Relaxed structures: ScNb2B4

Films of ScNb2B4 with (010) faces were cut to different thicknesses. Each has the bulk's composition, and bare surfaces. Indices refer to the conventional cell of the ordered crystal (Immm). The in-plane lattice was held at the bulk's, and all atoms relaxed.

ScNb2B4 (Immm), relaxed in r2SCAN+rVV10:
{"group": "Immm", "cell": {"a": 3.126, "b": 3.38, "c": 14.172}, "sites": [["B", "4i", 0, 0, 0.4355], ["B", "4j", 0, 0.5, 0.1328], ["Nb", "4j", 0, 0.5, 0.315], ["Sc", "2a", 0, 0, 0]]}

The (010) surface of ScNb2B4 (Immm), 5.0 Å film, relaxed in r2SCAN:
21
Lattice="14.1909 0 0 0 3.1296 0 0 0 16.3543" pbc="T T F"
B 0.917 1.565 6.515
Sc 7.095 1.565 6.468
B 13.274 1.565 6.515
B 1.789 0 6.649
Nb 4.429 0 6.599
Nb 9.762 0 6.599
B 12.401 0 6.649
Sc 0 0 8.177
B 6.172 0 8.177
B 8.019 0 8.177
Nb 2.636 1.565 8.177
B 5.225 1.565 8.177
B 8.966 1.565 8.177
Nb 11.555 1.565 8.177
B 1.789 0 9.705
B 12.401 0 9.705
Nb 4.429 0 9.756
Nb 9.762 0 9.756
B 0.917 1.565 9.839
B 13.274 1.565 9.839
Sc 7.095 1.565 9.886

The (010) surface of ScNb2B4 (Immm), 5.0 Å film, relaxed in PBEsol:
21
Lattice="14.1142 0 0 0 3.1163 0 0 0 16.3543" pbc="T T F"
B 0.912 1.558 6.541
Sc 7.057 1.558 6.489
B 13.202 1.558 6.541
Nb 4.407 0 6.613
Nb 9.707 0 6.613
B 1.788 0 6.669
B 12.326 0 6.669
Sc 0 0 8.177
B 6.144 0 8.177
B 7.97 0 8.177
Nb 2.634 1.558 8.177
B 5.199 1.558 8.177
B 8.916 1.558 8.177
Nb 11.48 1.558 8.177
B 1.788 0 9.685
Nb 4.407 0 9.741
Nb 9.707 0 9.741
B 12.326 0 9.685
B 0.912 1.558 9.813
B 13.202 1.558 9.813
Sc 7.057 1.558 9.865

The (010) surface of ScNb2B4 (Immm), 5.0 Å film, relaxed in r2SCAN+rVV10:
21
Lattice="14.1715 0 0 0 3.126 0 0 0 16.3543" pbc="T T F"
B 0.916 1.563 6.514
Sc 7.086 1.563 6.468
B 13.255 1.563 6.514
B 1.789 0 6.648
Nb 4.421 0 6.598
Nb 9.751 0 6.598
B 12.382 0 6.648
Sc 0 0 8.177
B 6.164 0 8.177
B 8.007 0 8.177
Nb 2.634 1.563 8.177
B 5.217 1.563 8.177
B 8.954 1.563 8.177
Nb 11.537 1.563 8.177
B 1.789 0 9.707
B 12.382 0 9.707
Nb 4.421 0 9.757
Nb 9.751 0 9.757
B 0.916 1.563 9.841
B 13.255 1.563 9.841
Sc 7.086 1.563 9.886

The (010) surface of ScNb2B4 (Immm), 6.7 Å film, relaxed in r2SCAN:
28
Lattice="14.1909 0 0 0 3.1296 0 0 0 18.0314" pbc="T T F"
Sc 7.095 1.565 6.325
Nb 4.367 0 6.536
Nb 9.824 0 6.536
B 0.901 1.565 6.591
B 13.29 1.565 6.591
B 1.761 0 6.727
B 12.43 0 6.727
B 6.156 0 8.011
B 8.035 0 8.011
B 5.223 1.565 8.059
B 8.968 1.565 8.059
Nb 2.608 1.565 8.2
Nb 11.583 1.565 8.2
Sc 0 0 8.317
Sc 7.095 1.565 9.714
Nb 4.488 0 9.831
Nb 9.703 0 9.831
B 1.873 0 9.972
B 12.318 0 9.972
B 0.94 1.565 10.02
B 13.251 1.565 10.02
B 5.335 1.565 11.305
B 8.856 1.565 11.305
B 6.195 0 11.44
B 7.996 0 11.44
Nb 2.729 1.565 11.496
Nb 11.462 1.565 11.496
Sc 0 0 11.706

The (010) surface of ScNb2B4 (Immm), 6.7 Å film, relaxed in PBEsol:
28
Lattice="14.1142 0 0 0 3.1163 0 0 0 18.0314" pbc="T T F"
Sc 7.057 1.558 6.375
Nb 4.351 0 6.562
Nb 9.763 0 6.562
B 0.899 1.558 6.611
B 13.215 1.558 6.611
B 1.761 0 6.74
B 12.353 0 6.74
B 6.127 0 8.039
B 7.987 0 8.039
B 5.195 1.558 8.079
B 8.92 1.558 8.079
Nb 2.602 1.558 8.202
Nb 11.512 1.558 8.202
Sc 0 0 8.305
Sc 7.057 1.558 9.727
Nb 4.455 0 9.83
Nb 9.659 0 9.83
B 1.863 0 9.952
B 12.252 0 9.952
B 0.93 1.558 9.993
B 13.184 1.558 9.993
B 5.296 1.558 11.291
B 8.818 1.558 11.291
B 6.158 0 11.421
B 7.957 0 11.421
Nb 2.706 1.558 11.47
Nb 11.408 1.558 11.47
Sc 0 0 11.656

The (010) surface of ScNb2B4 (Immm), 6.7 Å film, relaxed in r2SCAN+rVV10:
28
Lattice="14.1715 0 0 0 3.126 0 0 0 18.0314" pbc="T T F"
Sc 7.086 1.563 6.326
Nb 4.356 0 6.534
Nb 9.816 0 6.534
B 0.901 1.563 6.592
B 13.271 1.563 6.592
B 1.762 0 6.728
B 12.409 0 6.728
B 6.148 0 8.01
B 8.023 0 8.01
B 5.214 1.563 8.058
B 8.958 1.563 8.058
Nb 2.604 1.563 8.206
Nb 11.568 1.563 8.206
Sc 0 0 8.319
Sc 7.086 1.563 9.713
Nb 4.482 0 9.826
Nb 9.69 0 9.826
B 1.872 0 9.973
B 12.299 0 9.973
B 0.938 1.563 10.021
B 13.234 1.563 10.021
B 5.323 1.563 11.303
B 8.848 1.563 11.303
B 6.185 0 11.44
B 7.986 0 11.44
Nb 2.73 1.563 11.498
Nb 11.441 1.563 11.498
Sc 0 0 11.706

The (010) surface of ScNb2B4 (Immm), 8.4 Å film, relaxed in r2SCAN+rVV10:
35
Lattice="14.1715 0 0 0 3.126 0 0 0 19.7086" pbc="T T F"
Sc 7.086 1.563 6.41
B 0.92 1.563 6.533
B 13.251 1.563 6.533
Nb 4.41 0 6.595
Nb 9.762 0 6.595
B 1.792 0 6.659
B 12.379 0 6.659
B 6.172 0 8.103
B 8 0 8.103
Sc 0 0 8.188
Nb 2.651 1.563 8.152
B 5.223 1.563 8.155
B 8.948 1.563 8.155
Nb 11.52 1.563 8.152
B 1.863 0 9.854
Nb 4.48 0 9.854
Nb 9.691 0 9.854
B 12.309 0 9.854
B 0.923 1.563 9.854
Sc 7.086 1.563 9.854
B 13.249 1.563 9.854
Sc 0 0 11.52
B 6.172 0 11.605
B 8 0 11.605
Nb 2.651 1.563 11.557
B 5.223 1.563 11.553
B 8.948 1.563 11.553
Nb 11.52 1.563 11.557
B 1.792 0 13.05
B 12.379 0 13.05
Nb 4.41 0 13.114
Nb 9.762 0 13.114
B 0.92 1.563 13.176
B 13.251 1.563 13.176
Sc 7.086 1.563 13.298
